Relaxed surfaces of Sn5S6 (C2/m)

Miller indices refer to the conventional cell with roughly a = 7.0 Å, b = 12.0 Å, c = 7.0 Å, beta = 108.4°. A slab's termination, or an adsorbate's site, needn't be the most stable one. Unless it was free, the lattice is the bulk crystal's, which may come from another functional.

A (110) slab (12 S and 10 Sn atoms), relaxed in r2SCAN+rVV10 with the first 8 atoms held:
22
Lattice="6.8458 0 0 -1.1027 6.8093 0 0 0 24.6994" pbc="T T F"
Sn 4.621 3.134 10.424
S -0.004 4.619 10.807
Sn 2.328 6.256 11.402
S 5.659 0.962 11.826
S 3.574 4.195 12.873
Sn 5.802 5.71 13.297
S 2.391 0.539 13.892
Sn 4.612 2.024 14.276
S -0.162 5.911 7.447
Sn 3.136 0.593 7.686
S 5.78 2.075 8.296
Sn 0.959 3.761 8.449
S 3.454 5.543 9.062
Sn 6.782 0.055 9.546
S 2.146 1.404 9.985
S 0.241 3.754 14.714
Sn 2.451 5.102 15.153
S 4.676 6.424 15.638
Sn 1.428 1.397 16.25
S 3.453 3.083 16.403
Sn 6.096 4.564 17.014
S 1.446 6.056 17.252

A (001) slab (12 S and 10 Sn atoms), relaxed in r2SCAN+rVV10:
22
Lattice="6.8458 0 0 -3.3561 5.9667 0 0 0 27.3661" pbc="T T F"
Sn -1.036 5.949 7.403
S 1.223 1.849 8.697
S 4.476 0.046 8.933
S -2.178 4.143 8.933
Sn 0.048 0.094 10.425
Sn 3.4 2.018 10.429
Sn 0.055 4.049 10.443
S -1.035 5.959 12.008
S 5.642 1.994 12.116
S 2.436 4.128 12.128
Sn 4.634 0.079 13.685
Sn -2.247 4.002 13.681
S 3.44 5.921 15.238
S 3.591 2.087 15.25
S 0.066 4.089 15.358
Sn 2.332 0.032 16.923
Sn -1.013 2.064 16.937
Sn 2.339 3.987 16.941
S -2.088 4.036 18.433
S 1.209 5.906 18.433
S 1.164 2.232 18.669
Sn 0.067 4.099 19.963
